Relaxed point defects in B4C (Cm)

Each is one defect in a periodic cell, named by the atoms that it adds and removes. Nearby atoms may have rearranged, and its site needn't be the most stable one. Unless it was free, the lattice is the bulk crystal's, which may come from another functional.

One interstitial Se atom (B96C24Se, charge -2), loosely relaxed in r2SCAN:
121
Lattice="-4.8624 0 8.8414 -8.7529 -5.5945 -0.0006 8.7529 -5.5945 0.0006" pbc="T T T"
C -2.655 -8.406 0
B 4.361 -2.833 0.03
B 0.954 -9.687 0.524
B 0.914 -7.052 0.492
B -3.53 -7.034 0.536
B 5.156 -6.775 0.534
B -3.766 -4.458 0.535
B 0.899 -4.209 0.504
B 5.242 -4.237 0.536
B 0.938 -1.362 0.525
B -2.135 -4.222 1.154
B -2.005 -7.515 1.348
B 2.397 -6.515 1.31
B 2.391 -4.72 1.349
Se -1.118 -2.653 1.343
B -2.103 -1.079 1.262
B -0.465 -10.086 1.45
B -1.989 -9.274 1.357
B 3.829 -7.479 1.397
B -0.526 -6.624 1.412
B -6.328 -6.457 1.359
B -0.592 -4.923 1.411
B -6.342 -4.648 1.358
B -4.976 -3.676 1.443
B -4.949 -7.51 1.467
B 3.801 -3.72 1.471
B -0.511 -0.563 1.509
B 1.019 -9.693 2.29
B -7.728 -6.968 2.294
B -3.434 -6.992 2.29
B 0.983 -7.037 2.254
B 5.266 -6.884 2.327
B -3.476 -4.264 2.283
B 0.975 -4.183 2.27
B 5.315 -4.209 2.305
B -2.556 -8.396 2.811
B -6.886 -5.556 2.806
B 1.823 -5.605 2.789
B -4.363 -8.399 2.94
B 0.038 -5.636 2.894
B -4.351 -2.783 2.884
B -2.655 -2.8 2.932
B -8.655 -5.5 2.952
C 1.135 -8.354 3.12
C -3.305 -5.634 3.128
C 1.078 -2.781 3.106
C 5.424 -5.52 3.196
B -0.402 -2.754 3.227
B -0.224 -8.38 3.573
B -4.634 -5.634 3.599
B 4.083 -5.582 3.617
C -1.57 -8.396 4.08
C -5.966 -5.605 4.096
C 2.738 -5.595 4.1
C -1.624 -2.804 4.106
C -5.101 -8.4 4.43
C -9.431 -5.575 4.415
B -2.417 -5.609 4.423
C -0.687 -5.606 4.39
B -6.759 -2.783 4.425
C -5.043 -2.772 4.39
B 1.905 -2.804 4.441
B -11.165 -5.577 4.453
B -5.878 -4.232 4.915
B -1.543 -4.158 4.935
B -1.553 -1.444 4.949
B -1.531 -9.746 4.969
B -5.962 -6.962 4.98
B -1.541 -7.037 4.95
B 2.824 -6.937 4.985
B 2.79 -4.241 4.983
B -4.386 -3.689 5.739
B -4.458 -9.307 5.808
B -4.463 -7.493 5.797
B -8.801 -6.508 5.771
B -0.035 -6.501 5.779
B -8.767 -4.711 5.783
B -2.985 -4.689 5.834
B -0.044 -4.704 5.754
B -7.318 -3.726 5.791
B -4.421 -1.866 5.783
B -2.992 -10.262 5.878
B -7.399 -7.493 5.872
B 1.392 -7.501 5.869
B -3.007 -6.518 5.857
B 1.354 -3.711 5.876
B -2.993 -0.892 5.867
B -5.777 -4.259 6.632
B -1.474 -7.02 6.693
B -5.93 -6.942 6.744
B -10.211 -4.172 6.708
B -1.49 -4.175 6.669
B -1.49 -1.428 6.689
B 2.878 -6.961 6.765
B 2.827 -4.261 6.763
B -5.019 -8.394 7.227
B -9.367 -5.638 7.227
B -0.627 -5.567 7.192
B -6.742 -2.9 7.245
B -4.955 -2.805 7.198
B -11.142 -5.58 7.323
B -2.411 -5.601 7.297
B -6.809 -8.397 7.35
C -1.303 -8.39 7.527
C -5.867 -5.561 7.54
C -1.325 -2.81 7.514
C 2.909 -5.608 7.648
B -2.649 -8.387 7.978
B -2.659 -2.802 7.974
B -7.245 -5.092 8.177
C -3.994 -8.378 8.46
B 1.643 -5.893 8.528
C 0.195 -5.519 8.484
C -7.535 -3.566 8.473
C -3.987 -2.789 8.501
C -8.553 -5.769 8.552
B -4.802 -11.105 8.832
C -11.846 -5.557 8.817
B -4.887 -5.643 8.783
C -3.133 -5.603 8.786
B -9.093 -2.85 8.801

One interstitial Se atom (B96C24Se), loosely relaxed in r2SCAN:
121
Lattice="-4.8624 0 8.8414 -8.7529 -5.5945 -0.0006 8.7529 -5.5945 0.0006" pbc="T T T"
B -0.011 -11.18 0.007
B -4.37 -8.378 0.021
B 0.912 -7.046 0.433
B 0.876 -9.747 0.516
B -3.509 -6.942 0.533
B -3.502 -4.224 0.517
B 0.869 -4.153 0.479
B 5.257 -4.224 0.55
B 0.861 -1.423 0.528
B 5.263 -6.967 0.564
B -0.569 -6.579 1.212
B -1.991 -9.286 1.349
B -2.001 -7.502 1.312
B -6.377 -6.485 1.346
B 2.395 -6.502 1.301
B -6.374 -4.683 1.341
B -0.581 -4.699 1.324
B 2.391 -4.701 1.284
B -1.994 -3.705 1.329
B -0.572 -10.27 1.43
B -4.947 -7.479 1.443
B 3.813 -7.486 1.424
B -4.949 -3.69 1.419
B 3.81 -3.7 1.433
B -1.975 -1.909 1.36
B -0.573 -0.899 1.442
B 0.941 -7.033 2.181
B 0.972 -4.163 2.182
B 0.933 -9.755 2.269
B -3.435 -6.96 2.278
B -3.44 -4.211 2.261
B 5.334 -4.21 2.282
B -3.412 -1.388 2.289
B 0.943 -1.414 2.27
B -0.207 -5.777 2.602
B 1.861 -5.604 2.697
B -2.549 -8.385 2.797
B -6.953 -5.58 2.784
B -2.525 -2.809 2.807
B -4.346 -8.383 2.909
B -8.736 -5.594 2.901
B -4.348 -2.791 2.901
C 1.041 -8.363 3.077
C -3.427 -5.579 3.068
C 5.51 -5.594 3.086
C 1.091 -2.767 3.05
B -4.754 -5.572 3.547
B 4.173 -5.593 3.536
B -0.299 -8.395 3.581
B -0.178 -3.112 3.693
C -1.069 -5.901 3.887
C 2.83 -5.578 4.031
C -1.628 -8.462 4.101
C -6.053 -5.569 4.106
C -1.584 -2.8 4.111
B -6.789 -8.358 4.404
C -5.062 -8.372 4.4
B 1.916 -8.353 4.408
C -9.438 -5.6 4.403
B -2.514 -5.543 4.365
C -5.09 -2.782 4.384
B -2.415 -0.015 4.427
Se 0.38 -4.958 4.566
B -1.529 -7.058 4.884
B -5.938 -6.935 4.945
B 2.833 -6.932 4.927
B -5.97 -4.199 4.936
B 2.859 -4.208 4.94
B -1.524 -1.435 4.94
B -1.566 -9.784 4.951
B -1.751 -4.001 5.081
B -4.41 -9.284 5.764
B -4.412 -7.477 5.764
B -8.79 -6.482 5.781
B -3.01 -6.506 5.833
B -8.802 -4.687 5.768
B -4.46 -3.687 5.756
B -4.42 -1.888 5.759
B -2.997 -10.285 5.856
B 1.4 -7.464 5.893
B -7.352 -7.439 5.875
B -3.066 -4.706 5.864
B -7.396 -3.672 5.852
B -2.988 -0.91 5.854
B -0.011 -6.522 5.98
B 1.42 -3.571 6.058
B -0.073 -4.401 6.276
B -5.83 -9.783 6.715
B -1.481 -9.761 6.692
B -10.233 -6.997 6.703
B -1.499 -6.99 6.67
B -5.828 -6.933 6.687
B 2.905 -6.941 6.691
B -5.883 -4.187 6.673
B -1.606 -4.122 6.816
B -4.942 -8.366 7.208
B -9.358 -5.58 7.218
B -4.994 -2.779 7.199
B -11.159 -5.58 7.329
B -2.444 -5.603 7.325
B -0.648 -5.579 7.344
B -6.773 -2.782 7.332
B -6.704 -8.318 7.391
C -1.312 -8.372 7.492
C -5.735 -5.558 7.463
C 2.998 -5.571 7.529
C -1.399 -2.721 7.601
B -2.656 -8.4 7.941
B -7.069 -5.578 7.98
B 1.655 -5.589 8.034
B -2.731 -2.744 8.056
C -3.984 -8.414 8.464
C -8.403 -5.587 8.504
C -4.08 -2.78 8.495
C 0.331 -5.608 8.595
B -4.842 -5.595 8.743
C -7.503 -8.377 8.828
B -0.471 -8.381 8.831
C -11.886 -5.584 8.815
C -3.148 -5.613 8.759
C -7.498 -2.788 8.821

One interstitial Se atom (B96C24Se, charge +2), loosely relaxed in r2SCAN:
121
Lattice="-4.8624 0 8.8414 -8.7529 -5.5945 -0.0006 8.7529 -5.5945 0.0006" pbc="T T T"
B 0.037 -5.589 0.012
B 0.876 -9.749 0.512
B 0.883 -7.041 0.513
B -3.462 -6.94 0.489
B 5.248 -6.936 0.501
B -3.449 -4.239 0.457
B 0.899 -4.162 0.544
B 5.254 -4.224 0.521
B 0.879 -1.428 0.528
B -1.99 -9.293 1.342
B -1.985 -7.493 1.336
B 3.8 -7.47 1.325
B -6.365 -6.491 1.334
B 2.385 -6.5 1.331
B -6.369 -4.697 1.318
B 2.402 -4.698 1.349
B -4.936 -3.737 1.31
B -1.983 -3.683 1.319
B -1.993 -1.883 1.325
B -0.567 -10.28 1.415
B -4.933 -7.461 1.407
B -0.572 -6.501 1.41
B -0.566 -4.678 1.416
B 3.814 -3.694 1.426
B -0.57 -0.901 1.422
B 5.306 -6.965 2.243
B -3.426 -4.22 2.209
B 0.945 -9.766 2.256
B -3.427 -6.957 2.255
B 0.942 -7.018 2.254
B 0.957 -4.178 2.273
B 5.323 -4.22 2.268
B 0.952 -1.42 2.264
B -4.468 -2.799 2.685
B -2.546 -2.792 2.739
B -2.565 -8.387 2.782
B -6.938 -5.593 2.776
B 1.825 -5.603 2.786
B -4.348 -8.387 2.888
B -8.731 -5.593 2.889
B 0.029 -5.599 2.884
C 1.004 -8.39 3.066
C -3.308 -5.571 3.094
C 5.436 -5.603 3.102
C 1.11 -2.799 3.081
B -0.334 -8.404 3.533
B -4.667 -5.64 3.532
B -0.229 -2.781 3.539
B 4.093 -5.586 3.573
C -5.372 -2.81 4.009
C -1.64 -8.395 4.082
C -6.003 -5.631 4.075
C 2.757 -5.595 4.084
C -1.569 -2.799 4.06
B -2.438 -11.182 4.426
C -5.065 -8.404 4.383
B 1.875 -8.397 4.372
C -9.456 -5.59 4.378
B -2.406 -5.623 4.401
C -0.68 -5.608 4.379
B 1.96 -2.811 4.407
B -1.568 -9.745 4.935
B -5.925 -6.989 4.919
B -1.533 -7.046 4.925
B 2.849 -6.964 4.918
B -1.468 -4.185 4.92
B 2.826 -4.242 4.943
B -1.534 -1.416 4.946
B -5.983 -4.344 4.995
Se -3.854 -3.15 5.016
B -4.407 -7.527 5.743
B -8.788 -6.491 5.747
B -8.826 -4.689 5.726
B -4.413 -9.303 5.768
B -7.372 -7.481 5.84
B 1.353 -7.489 5.842
B -2.969 -6.573 5.84
B -0.034 -6.497 5.754
B -0.017 -4.698 5.766
B -7.467 -3.683 5.823
B -2.966 -10.236 5.872
B -2.925 -4.847 5.95
B 1.391 -3.701 5.856
B -4.368 -1.618 6.042
B -2.945 -0.781 5.96
B -4.666 -4.509 6.38
B -1.448 -9.747 6.686
B -10.201 -6.997 6.704
B -5.856 -6.996 6.667
B -1.446 -7.033 6.683
B 2.885 -6.972 6.693
B -1.456 -4.175 6.705
B 2.904 -4.222 6.688
B -6.131 -4.145 6.786
B -4.97 -8.399 7.212
B -9.296 -5.58 7.202
B -0.571 -5.6 7.211
B -6.771 -8.393 7.335
B -5.038 -2.85 7.317
C -5.501 -5.567 7.401
B -2.332 -5.643 7.385
B -11.084 -5.545 7.366
B -6.856 -2.713 7.353
C -1.331 -8.387 7.483
C 3.025 -5.592 7.512
C -1.368 -2.793 7.518
B -6.929 -5.551 7.785
B -2.672 -8.404 7.979
B 1.694 -5.567 8.014
B -2.696 -2.78 8.055
C -8.25 -5.595 8.429
C -4.014 -8.39 8.489
C 0.355 -5.577 8.498
C -4.047 -2.805 8.543
B -9.228 -8.381 8.832
C -7.497 -8.387 8.813
B -0.464 -8.385 8.782
B -13.601 -5.595 8.825
C -11.868 -5.581 8.813
C -3.094 -5.608 8.835
C -7.529 -2.751 8.802

One interstitial Se atom (B96C24Se, charge +4), loosely relaxed in r2SCAN:
121
Lattice="-4.8624 0 8.8414 -8.7529 -5.5945 -0.0006 8.7529 -5.5945 0.0006" pbc="T T T"
B -4.355 -8.38 0.031
B 0.013 -5.569 0.001
B 0.952 -1.458 0.403
B 0.898 -9.725 0.454
B -3.478 -6.96 0.541
B 0.867 -7.011 0.528
B 5.247 -6.936 0.508
B -3.499 -4.201 0.506
B 5.256 -4.233 0.517
B 0.893 -4.132 0.496
B -0.55 -10.253 1.307
B -1.982 -9.285 1.333
B -6.323 -6.486 1.268
B -6.335 -4.673 1.274
B 2.38 -4.677 1.344
B -1.994 -3.69 1.327
B -1.988 -1.893 1.308
B -0.532 -0.947 1.286
B -4.936 -7.471 1.408
B -1.979 -7.474 1.353
B 3.798 -7.469 1.408
B -0.572 -6.475 1.428
B 2.376 -6.482 1.353
B -0.568 -4.652 1.411
B -4.941 -3.687 1.398
B 3.798 -3.693 1.423
B 1.012 -1.445 2.147
B 0.996 -9.726 2.178
B 5.314 -6.967 2.248
B -3.431 -6.953 2.274
B 0.93 -7.002 2.271
B -3.437 -4.215 2.256
B 5.318 -4.205 2.259
B 0.936 -4.142 2.262
B -8.592 -5.6 2.547
B -6.868 -5.583 2.693
B -2.561 -8.374 2.778
B 1.798 -5.569 2.788
B -2.578 -2.793 2.763
B -4.36 -8.374 2.888
B 0.011 -5.571 2.897
B -4.377 -2.788 2.877
C 1.035 -8.407 3.073
C -3.313 -5.58 3.088
C 5.386 -5.596 3.064
C 1.056 -2.736 3.082
B 4.019 -5.59 3.508
B -0.308 -2.848 3.497
B -0.305 -8.336 3.553
B -4.661 -5.556 3.551
C -1.643 -8.333 4.098
C -6.008 -5.569 4.051
C 2.718 -5.554 4.095
C -1.644 -2.843 4.07
Se -9.387 -5.586 4.262
C -5.085 -8.354 4.377
B 1.903 -8.382 4.399
B -6.822 -8.336 4.395
B -2.456 -5.583 4.406
C -0.712 -5.58 4.389
B 6.069 -5.568 4.44
C -5.119 -2.778 4.358
B -1.574 -6.982 4.949
B -5.89 -6.918 4.915
B 2.746 -6.932 4.921
B -5.95 -4.213 4.922
B -1.576 -4.193 4.92
B 2.782 -4.193 4.929
B -1.803 -9.592 4.982
B -1.736 -1.621 5.048
B -4.406 -7.467 5.748
B -0.057 -4.695 5.749
B -4.455 -3.67 5.733
B -4.543 -1.887 5.715
B -4.47 -9.252 5.759
B 1.345 -7.467 5.846
B -0.059 -6.481 5.768
B -3.197 -0.903 5.845
B -3.09 -10.268 5.882
B -7.256 -7.439 5.926
B -3.007 -6.472 5.867
B -8.613 -4.713 5.929
B -3.029 -4.65 5.853
B 1.34 -3.659 5.859
B -7.343 -3.644 5.881
C -8.279 -6.261 6.244
B -9.196 -7.486 6.335
B -1.468 -9.757 6.679
B -1.483 -7.009 6.69
B -5.774 -6.927 6.722
B 2.852 -6.949 6.673
B -5.848 -4.197 6.686
B -1.509 -4.204 6.686
B 2.876 -4.189 6.688
B -1.95 -1.465 6.793
B -4.957 -8.368 7.212
B -0.609 -5.592 7.224
B -4.986 -2.781 7.192
B -9.432 -5.663 7.298
B -11.225 -5.529 7.328
B -6.772 -2.77 7.332
B -6.725 -8.385 7.378
B -2.415 -5.603 7.36
C -1.147 -2.771 7.438
C -1.345 -8.395 7.497
C -5.717 -5.563 7.525
C 3.016 -5.571 7.462
B -2.648 -2.947 7.637
B -2.672 -8.336 8.016
B -7.048 -5.569 8.044
B 1.685 -5.592 7.978
C -3.911 -2.821 8.396
C -4.018 -8.35 8.483
C -8.423 -5.608 8.529
C 0.347 -5.577 8.493
B 3.912 -5.588 8.749
C -7.476 -8.377 8.833
B -0.476 -8.374 8.817
C -11.87 -5.564 8.777
C -3.129 -5.581 8.834
C -7.504 -2.777 8.8

One interstitial Se atom (B96C24Se, charge -1, atomic moments summing to 0.7 μB), loosely relaxed in r2SCAN:
121
Lattice="-4.8624 0 8.8414 -8.7529 -5.5945 -0.0006 8.7529 -5.5945 0.0006" pbc="T T T"
B 4.362 -2.83 0.021
B 0.943 -9.688 0.524
B -3.52 -7.032 0.524
B 0.905 -7.046 0.494
B 5.146 -6.753 0.533
B -3.772 -4.468 0.541
B 0.907 -4.203 0.509
B 5.246 -4.23 0.529
B 0.954 -1.358 0.524
B -2.154 -4.183 1.208
B -2.004 -7.511 1.346
B 2.392 -6.514 1.308
B 2.399 -4.72 1.347
Se -1.123 -2.623 1.31
B -2.11 -1.064 1.262
B -1.989 -9.275 1.356
B 3.824 -7.488 1.395
B -0.535 -6.605 1.417
B -6.32 -6.456 1.357
B -0.572 -4.889 1.433
B -6.346 -4.647 1.357
B -0.475 -10.104 1.455
B -4.944 -7.507 1.457
B -4.98 -3.673 1.452
B 3.804 -3.718 1.464
B -0.485 -0.587 1.527
B 1.018 -9.696 2.295
B -7.72 -6.965 2.298
B -3.433 -6.993 2.282
B 0.98 -7.033 2.259
B 5.268 -6.89 2.318
B -3.491 -4.279 2.289
B 0.984 -4.185 2.275
B 5.314 -4.208 2.3
B -2.557 -8.396 2.808
B -6.878 -5.55 2.808
B 1.833 -5.609 2.792
B -4.363 -8.398 2.937
B 0.045 -5.634 2.906
B -4.354 -2.774 2.887
B -2.632 -2.813 2.886
B -8.646 -5.501 2.961
C 1.126 -8.355 3.121
C -3.311 -5.64 3.127
C 1.095 -2.78 3.101
C 5.423 -5.529 3.186
B -0.368 -2.766 3.251
B -0.232 -8.379 3.578
B -4.634 -5.647 3.619
B 4.087 -5.574 3.639
C -1.577 -8.397 4.08
C -5.967 -5.605 4.103
C 2.739 -5.599 4.107
C -1.613 -2.812 4.076
C -5.098 -8.401 4.43
B -11.167 -5.581 4.447
C -9.431 -5.578 4.412
B -2.418 -5.612 4.421
C -0.687 -5.608 4.391
B -6.769 -2.783 4.43
C -5.05 -2.774 4.396
B 1.914 -2.807 4.444
B -1.547 -7.041 4.95
B -5.884 -4.233 4.919
B -1.544 -4.162 4.924
B -1.554 -1.448 4.934
B -1.536 -9.747 4.964
B -5.963 -6.963 4.983
B 2.814 -6.939 4.993
B 2.792 -4.244 4.988
B -4.387 -3.689 5.738
B -4.457 -9.309 5.809
B -4.462 -7.495 5.797
B -8.802 -6.514 5.764
B -0.042 -6.502 5.78
B -8.773 -4.715 5.778
B -2.988 -4.688 5.829
B -0.046 -4.704 5.751
B -7.328 -3.731 5.798
B -4.427 -1.868 5.789
B -2.995 -10.264 5.874
B -7.399 -7.496 5.872
B 1.382 -7.504 5.876
B -3.011 -6.52 5.855
B 1.355 -3.714 5.877
B -2.995 -0.897 5.864
B -5.777 -4.261 6.635
B -1.481 -7.02 6.693
B -5.926 -6.947 6.747
B -10.215 -4.173 6.704
B -1.495 -4.172 6.661
B -1.492 -1.435 6.679
B 2.868 -6.964 6.773
B 2.828 -4.263 6.765
B -5.016 -8.396 7.228
B -9.371 -5.64 7.212
B -0.639 -5.565 7.184
B -4.955 -2.809 7.201
B -6.806 -8.4 7.348
B -11.144 -5.582 7.318
B -2.416 -5.597 7.294
B -6.748 -2.913 7.253
C -1.298 -8.393 7.531
C -5.859 -5.564 7.545
C -1.325 -2.811 7.507
C 2.908 -5.609 7.653
B -2.648 -8.382 7.979
B -2.658 -2.799 7.973
B -7.235 -5.115 8.138
C -3.996 -8.376 8.466
B 1.628 -5.877 8.51
C -8.541 -5.76 8.533
C 0.183 -5.514 8.472
C -7.515 -3.553 8.529
C -3.987 -2.785 8.504
B -4.804 -11.113 8.836
C -7.514 -8.405 8.836
C -11.844 -5.555 8.814
B -4.887 -5.632 8.796
C -3.134 -5.599 8.786
B -9.079 -2.847 8.793

One interstitial Se atom (B96C24Se, charge +1, atomic moments summing to 0.7 μB), loosely relaxed in r2SCAN:
121
Lattice="-4.8624 0 8.8414 -8.7529 -5.5945 -0.0006 8.7529 -5.5945 0.0006" pbc="T T T"
B -4.369 -8.378 0.007
B 8.74 -5.589 0.006
B 0.864 -9.751 0.528
B 0.892 -7.04 0.46
B 5.253 -6.96 0.547
B -3.511 -6.939 0.523
B -3.51 -4.227 0.512
B 0.876 -4.15 0.477
B 5.256 -4.215 0.547
B 0.858 -1.431 0.529
B -1.994 -9.278 1.349
B -2.005 -7.489 1.315
B -0.579 -6.543 1.252
B 2.389 -6.494 1.299
B -6.381 -4.69 1.348
B -0.585 -4.676 1.288
B 2.385 -4.695 1.293
B -2.004 -3.699 1.318
B -1.992 -1.906 1.346
B -0.58 -10.272 1.435
B -4.953 -7.48 1.43
B 3.804 -7.481 1.419
B -6.38 -6.494 1.351
B -4.956 -3.692 1.418
B 3.803 -3.696 1.427
B -0.583 -0.904 1.438
B 0.932 -7.011 2.206
B 0.935 -4.19 2.206
B 0.931 -9.754 2.276
B -3.445 -6.961 2.264
B 5.329 -6.974 2.278
B -3.448 -4.213 2.256
B 5.329 -4.205 2.278
B 0.931 -1.424 2.277
B -0.181 -5.65 2.604
B 1.867 -5.599 2.698
B -2.559 -8.375 2.788
B -6.96 -5.588 2.795
B -2.558 -2.806 2.788
B -4.356 -8.383 2.901
B -8.742 -5.587 2.908
B -4.359 -2.791 2.895
C 1.05 -8.36 3.092
C -3.43 -5.585 3.06
C 5.511 -5.59 3.081
C 1.066 -2.829 3.096
B -4.759 -5.581 3.535
B 4.175 -5.593 3.533
B -0.283 -2.759 3.546
B -0.294 -8.404 3.57
C -1.087 -5.698 3.882
C 2.832 -5.585 4.034
C -1.629 -8.413 4.085
C -6.051 -5.581 4.105
C -1.612 -2.779 4.088
B -6.805 -8.377 4.432
C -5.072 -8.371 4.393
B 1.932 -8.376 4.42
B -11.169 -5.592 4.421
C -9.443 -5.587 4.404
B -2.552 -5.574 4.367
C -5.081 -2.791 4.385
Se 0.471 -5.341 4.775
B -1.557 -7.036 4.896
B 2.847 -6.956 4.934
B -5.936 -6.941 4.943
B -5.945 -4.218 4.938
B 2.867 -4.208 4.939
B -1.559 -9.755 4.95
B -1.589 -4.1 4.968
B -1.546 -1.421 4.954
B -4.409 -9.282 5.765
B -4.415 -7.475 5.758
B -8.794 -6.477 5.779
B -3.019 -6.486 5.832
B -8.797 -4.686 5.771
B -3.034 -4.683 5.846
B -4.431 -3.688 5.752
B -4.413 -1.89 5.761
B -2.997 -10.274 5.853
B 1.428 -7.558 5.944
B -7.351 -7.427 5.874
B -7.364 -3.717 5.864
B -2.996 -0.896 5.855
B 1.433 -3.553 6.024
B -0.01 -6.719 6.055
B -0.081 -4.275 6.211
B -5.832 -9.789 6.716
B -1.483 -9.756 6.693
B -10.236 -6.993 6.7
B -1.502 -6.991 6.688
B 2.914 -6.962 6.701
B -5.823 -6.938 6.688
B -5.844 -4.213 6.678
B -1.591 -4.145 6.781
B -4.943 -8.368 7.211
B -9.359 -5.578 7.217
B -4.97 -2.792 7.205
B -11.161 -5.58 7.331
B -2.437 -5.593 7.325
B -0.643 -5.563 7.336
B -6.704 -8.32 7.389
B -6.738 -2.822 7.352
C -1.343 -8.377 7.504
C -5.721 -5.575 7.467
C 2.997 -5.582 7.528
C -1.376 -2.738 7.562
B -2.677 -8.413 7.986
B -7.06 -5.58 7.976
B 1.661 -5.589 8.047
B -2.711 -2.751 8.027
C -4.008 -8.411 8.488
C -8.399 -5.585 8.496
C -4.051 -2.779 8.497
C 0.329 -5.588 8.582
B -4.834 -5.595 8.745
C -7.5 -8.371 8.826
B -0.48 -8.381 8.829
C -11.893 -5.589 8.821
C -3.148 -5.601 8.763
C -7.502 -2.795 8.816

One interstitial Se atom (B96C24Se, charge +3, atomic moments summing to 0.7 μB), loosely relaxed in r2SCAN:
121
Lattice="-4.8624 0 8.8414 -8.7529 -5.5945 -0.0006 8.7529 -5.5945 0.0006" pbc="T T T"
B -4.346 -8.376 0.032
B 0.942 -1.451 0.408
B 0.896 -9.725 0.454
B 0.858 -7.006 0.519
B -3.482 -6.946 0.543
B 5.249 -6.935 0.507
B -3.481 -4.19 0.509
B 5.259 -4.23 0.516
B 0.892 -4.139 0.484
B -0.553 -10.25 1.306
B -1.984 -9.28 1.339
B -6.331 -6.481 1.269
B 2.372 -6.482 1.343
B -6.339 -4.67 1.278
B 2.378 -4.682 1.334
B -1.991 -3.683 1.334
B -1.991 -1.888 1.316
B -0.539 -0.938 1.292
B -4.944 -7.474 1.408
B -1.983 -7.469 1.354
B 3.798 -7.465 1.406
B -0.579 -6.472 1.425
B -0.573 -4.65 1.403
B -4.939 -3.682 1.394
B 3.798 -3.694 1.417
B 0.988 -9.727 2.178
B 5.311 -6.963 2.249
B 0.937 -4.143 2.249
B 1.003 -1.439 2.151
B -3.437 -6.95 2.276
B 0.927 -7 2.264
B -3.436 -4.207 2.26
B 5.312 -4.201 2.257
B -8.611 -5.589 2.556
B -6.879 -5.582 2.694
B -2.566 -8.372 2.779
B 1.797 -5.572 2.78
B -2.575 -2.784 2.772
B -4.37 -8.374 2.884
B 0.01 -5.569 2.888
B -4.377 -2.787 2.875
C 1.032 -8.403 3.073
C -3.323 -5.577 3.09
C 5.367 -5.586 3.058
C 1.054 -2.743 3.073
B 4.01 -5.587 3.507
B -0.307 -2.847 3.498
B -0.308 -8.34 3.555
B -4.669 -5.563 3.564
C -1.646 -8.334 4.095
C -6.02 -5.579 4.055
C 2.71 -5.565 4.092
C -1.635 -2.831 4.074
Se -9.373 -5.582 4.275
B -6.832 -8.352 4.391
C -5.1 -8.369 4.374
B 1.903 -8.383 4.401
B -2.454 -5.581 4.404
C -0.713 -5.58 4.383
B 6.084 -5.555 4.422
C -5.118 -2.784 4.356
B -1.574 -6.983 4.944
B -5.932 -6.927 4.928
B 2.759 -6.94 4.921
B -5.956 -4.217 4.925
B -1.577 -4.183 4.92
B 2.782 -4.204 4.925
B -1.807 -9.599 4.974
B -1.652 -1.57 5.026
B -4.415 -7.476 5.738
B -0.06 -4.703 5.748
B -4.452 -3.686 5.729
B -4.515 -1.902 5.711
B -4.47 -9.268 5.75
B 1.354 -7.465 5.849
B -0.06 -6.485 5.766
B -3.028 -4.659 5.843
B -3.156 -0.919 5.811
B -3.095 -10.273 5.861
B -3.01 -6.476 5.856
B -8.624 -4.734 5.937
B 1.34 -3.687 5.861
B -7.353 -3.641 5.884
B -7.292 -7.496 5.952
B -9.073 -7.417 6.397
C -8.133 -6.165 6.55
B -1.484 -9.749 6.673
B -5.759 -6.953 6.726
B -1.488 -7.006 6.687
B 2.869 -6.962 6.669
B -5.848 -4.218 6.69
B -1.506 -4.196 6.677
B 2.883 -4.205 6.689
B -1.863 -1.42 6.759
B -4.941 -8.388 7.202
B -0.613 -5.59 7.219
B -4.972 -2.795 7.185
B -2.42 -5.593 7.348
B -11.251 -5.53 7.317
B -6.762 -2.779 7.336
B -6.701 -8.408 7.384
B -9.503 -5.639 7.367
C -1.132 -2.763 7.43
C -1.343 -8.386 7.497
C -5.744 -5.588 7.53
C 3.02 -5.586 7.462
B -7.197 -5.706 7.729
B -2.599 -2.873 7.703
B -2.668 -8.338 8.014
B 1.685 -5.598 7.971
C -3.9 -2.812 8.395
C -4.012 -8.354 8.481
C 0.348 -5.575 8.488
C -8.482 -5.579 8.596
C -7.468 -8.372 8.837
B -0.475 -8.37 8.818
C -11.884 -5.56 8.773
B -4.886 -5.57 8.831
C -3.146 -5.581 8.82
B 3.907 -5.586 8.753
C -7.498 -2.78 8.804
